Relaxed structures: P21/c ZrO2(110) on P42/mnm TiO2(100)

1 cell of ZrO2(110) on 3 of TiO2(100), with [001] along [01-1]; the film is strained by +3.9% and +1.2% in the plane and −1.7% along its normal. The learned potential PET-MAD placed the film on the substrate, for up to three pairs of terminations. DFT then relaxed up to 6 Å on each side of the interface, with the rest of the substrate held and the rest of the film rigid, and the same atoms of each slab alone.

The interface (88 O, 24 Ti and 20 Zr atoms), relaxed in r2SCAN+rVV10:
132
Lattice="2.9574 4.5875 0 -5.9148 4.5875 0 0 0 50.4" pbc="T T F"
O -0.002 1.715 7.261
O -2.959 6.302 7.261
O -0.002 6.302 7.261
Ti -1.482 2.211 8.236
Ti -4.44 6.798 8.236
Ti -1.482 6.798 8.236
O -2.955 3.413 9.018
O 0.003 3.413 9.018
O -2.955 8 9.018
O -4.435 5.592 9.604
O -1.478 5.592 9.604
O 1.48 5.592 9.604
Ti -2.967 4.555 10.478
Ti -0.01 4.555 10.478
Ti -2.967 9.142 10.478
O -4.437 3.74 11.373
O -1.479 3.74 11.373
O 1.478 3.74 11.373
O 0 1.45 11.887
O -2.957 6.037 11.887
O 0.001 6.037 11.887
Ti -1.479 2.294 12.791
Ti 1.479 2.294 12.791
Ti -1.479 6.881 12.791
O -2.957 3.192 13.689
O 0 3.192 13.689
O -2.957 7.779 13.689
O -4.436 5.485 14.187
O -1.479 5.485 14.187
O 1.479 5.485 14.187
Ti 0 0 15.085
Ti -2.957 4.587 15.085
Ti 0 4.588 15.085
O -4.436 3.689 15.983
O -1.479 3.689 15.983
O 1.479 3.689 15.983
O 0 1.396 16.481
O -2.957 5.983 16.481
O 0 5.983 16.481
Ti -1.479 2.294 17.379
Ti 1.479 2.294 17.379
Ti -1.479 6.881 17.379
O -2.957 3.192 18.277
O 0 3.192 18.277
O -2.957 7.779 18.277
O -4.436 5.485 18.775
O -1.479 5.485 18.775
O 1.479 5.485 18.775
Ti 0 0 19.673
Ti -2.957 4.587 19.673
Ti 0 4.588 19.673
O -1.482 3.692 20.525
O -4.451 3.687 20.568
O 1.495 3.701 20.555
O 0.016 1.401 21.099
O -2.939 5.963 21.134
O -0.028 5.976 21.099
Ti -1.48 6.807 21.899
Ti -1.414 2.295 22.026
Ti 1.403 2.389 22.022
O -2.964 3.327 22.758
O 0.024 3.275 22.799
O -2.979 7.876 22.878
O 1.442 5.637 23.383
O -4.448 5.677 23.504
O -1.472 5.773 23.599
Ti -2.88 4.478 24.127
Ti -5.864 4.591 24.123
Ti -0.103 4.919 24.709
O -1.401 3.678 24.919
O -4.339 3.86 25.159
O 1.714 4.569 25.492
O -0.429 5.673 26.36
O -3.143 6.7 26.886
Zr -1.278 1.369 27.177
O -2.266 3.193 27.207
Zr -1.409 7.759 27.212
O -5.398 4.903 27.503
O -0.004 2.746 28.092
Zr -1.23 4.447 28.507
Zr -4.142 6.296 28.546
O 0.836 5.231 28.766
O -3.379 4.383 28.995
O -1.729 6.555 28.957
O -3.894 7.533 30.281
O 0.432 0.673 30.429
O -0.786 4.162 30.456
Zr -1.576 7.897 30.604
Zr 1.297 5.06 30.804
O -2.768 2.213 31.054
O -3.379 4.637 31.8
Zr -4.465 6.391 32.058
Zr -1.604 3.596 32.233
O -2.42 7.229 32.343
O -0.709 1.636 32.449
O 0.741 3.933 32.526
O -1.301 4.92 33.882
O -2.806 2.629 33.96
O -4.055 6.21 34.066
Zr 1.046 5.259 34.176
Zr -2.009 7.05 34.351
O -3.095 8.803 34.613
O -0.743 2.04 35.376
Zr -1.829 3.794 35.635
Zr -4.883 5.586 35.81
O 0.216 4.633 35.92
O -3.988 3.627 36.026
O -2.538 5.923 36.103
O 1.335 2.323 37.459
O 2.788 4.619 37.537
O -1.419 3.613 37.643
Zr -2.233 7.25 37.753
Zr 0.627 4.453 37.928
O -0.459 6.206 38.19
O -4.056 4.001 38.975
Zr -5.101 5.792 39.16
Zr -2.244 2.943 39.342
O -3.035 6.555 39.496
O -1.318 1.039 39.567
O 0.095 3.344 39.686
O -2.043 4.271 40.981
O -0.423 6.489 41.132
O -4.78 5.744 41.194
Zr 0.376 4.547 41.471
Zr -2.637 6.359 41.583
O 2.247 3.602 41.695
Zr -2.48 3.177 42.655
O -1.424 1.254 42.842
Zr -5.446 4.867 42.771
O -0.57 3.816 43.023
O -1.65 7.572 43.075
O -3.315 5.153 43.154

The strained slab of P21/c ZrO2(110) alone (40 O and 20 Zr atoms), relaxed in r2SCAN+rVV10:
60
Lattice="2.9574 4.5875 0 -5.9148 4.5875 0 0 0 30.24" pbc="T T F"
O -2.162 3.305 7.042
O -0.511 5.723 6.968
O -3.26 7.064 7.109
Zr -1.327 1.411 7.343
O -5.349 5.031 7.27
Zr -1.344 7.694 7.457
O -0.164 2.661 8.438
Zr -1.185 4.507 8.532
Zr -4.203 6.321 8.652
O 0.959 5.104 8.914
O -3.409 4.362 8.981
O -1.791 6.588 9.134
O -3.92 7.522 10.428
O -5.461 5.239 10.545
O -0.798 4.307 10.616
Zr -1.582 7.917 10.772
Zr 1.277 5.071 10.947
O -2.73 2.271 11.132
O -3.366 4.655 11.926
Zr -4.453 6.409 12.185
Zr -1.592 3.613 12.36
O -2.408 7.247 12.47
O -0.696 1.654 12.576
O 0.754 3.95 12.653
O -1.289 4.938 14.009
O -2.793 2.646 14.087
O -4.043 6.227 14.193
Zr 1.058 5.277 14.303
Zr -1.996 7.068 14.478
O -3.083 8.82 14.74
O -0.73 2.058 15.503
Zr -1.817 3.812 15.762
Zr -4.871 5.604 15.936
O 0.228 4.65 16.047
O -3.975 3.644 16.153
O -2.525 5.941 16.23
O 1.347 2.341 17.586
O 2.8 4.636 17.664
O -1.407 3.63 17.77
Zr -2.221 7.267 17.88
Zr 0.64 4.471 18.055
O -0.447 6.223 18.316
O -4.044 4.019 19.102
Zr -5.089 5.809 19.287
Zr -2.232 2.96 19.469
O -3.022 6.572 19.623
O -1.306 1.057 19.694
O 0.107 3.362 19.813
O -2.031 4.289 21.108
O -4.768 5.761 21.321
O -0.411 6.507 21.258
Zr 0.388 4.564 21.598
Zr -2.625 6.376 21.71
O 2.259 3.62 21.822
Zr -2.467 3.194 22.782
Zr -5.433 4.884 22.898
O -1.412 1.271 22.969
O -0.557 3.833 23.15
O -1.638 7.589 23.202
O -3.303 5.17 23.281
